Relaxed crystal structures

Y2Fe15Ga2 (R-3m), relaxed in r2SCAN:
{"group": "R-3m", "cell": {"a": 8.601, "c": 12.477}, "sites": [["Y", "6c", 0, 0, 0.3457], ["Ga", "6c", 0, 0, 0.1033], ["Fe", "9d", 0.5, 0, 0.5], ["Fe", "18f", 0.2994, 0, 0], ["Fe", "18h", 0.4997, 0.5003, 0.1579]]}
